Relaxed crystal structures

Ag2SnCl6 (R-3), relaxed in r2SCAN+rVV10:
{"group": "R-3", "cell": {"a": 6.639, "c": 16.942}, "sites": [["Ag", "6c", 0, 0, 0.3036], ["Sn", "3a", 0, 0, 0], ["Cl", "18f", 0.0326, 0.3176, 0.0835]]}

HfSnN2 (R3m), relaxed in r2SCAN+rVV10:
{"group": "R3m", "cell": {"a": 3.275, "c": 19.936}, "sites": [["Hf", "3a", 0, 0, 0], ["Sn", "3a", 0, 0, 0.4784], ["N", "3a", 0, 0, 0.7449], ["N", "3a", 0, 0, 0.2935]]}

Na3SnGe2P3 (Cm), relaxed in r2SCAN:
{"group": "Cm", "cell": {"a": 6.44, "b": 11.152, "c": 6.202, "beta": 110.09}, "sites": [["Na", "2a", 0.6667, 0, 0], ["Na", "4b", 0.1468, 0.1694, -0.0013], ["P", "2a", 0.4605, 0, 0.3588], ["P", "4b", 0.9327, 0.1764, 0.361], ["Sn", "2a", 0.1797, 0, 0.5732], ["Ge", "4b", 0.1765, 0.334, 0.5659]]}

Na4Sn3GeP4 (R3m), relaxed in r2SCAN+rVV10:
{"group": "R3m", "cell": {"a": 7.616, "c": 17.628}, "sites": [["Na", "9b", 0.1682, 0.8318, 0], ["Na", "3a", 0, 0, 0.6764], ["P", "9b", 0.8404, 0.1596, 0.117], ["P", "3a", 0, 0, 0.444], ["Sn", "9b", 0.4973, 0.5027, 0.1891], ["Ge", "3a", 0, 0, 0.1858]]}

Na4Sn3GeP4 (P3m1), relaxed in r2SCAN+rVV10:
{"group": "P3m1", "cell": {"a": 7.63, "c": 5.796}, "sites": [["Na", "3d", 0.1636, 0.8364, 0], ["Na", "1c", "2/3", "1/3", 0.022], ["P", "3d", 0.84, 0.16, 0.3428], ["P", "1b", "1/3", "2/3", 0.3279], ["Sn", "3d", 0.4984, 0.5016, 0.5635], ["Ge", "1a", 0, 0, 0.5511]]}

Na4Sn3GeP4 (P3m1), relaxed in r2SCAN+rVV10:
{"group": "P3m1", "cell": {"a": 3.827, "c": 22.864}, "sites": [["Na", "1b", "1/3", "2/3", 0], ["P", "1c", "2/3", "1/3", 0.0845], ["Sn", "1a", 0, 0, 0.1425], ["Na", "1c", "2/3", "1/3", 0.2547], ["P", "1b", "1/3", "2/3", 0.3392], ["Sn", "1a", 0, 0, 0.3973], ["Na", "1b", "1/3", "2/3", 0.5095], ["P", "1c", "2/3", "1/3", 0.594], ["Sn", "1a", 0, 0, 0.6521], ["Na", "1c", "2/3", "1/3", 0.7643], ["P", "1b", "1/3", "2/3", 0.8505], ["Ge", "1a", 0, 0, 0.9002]]}
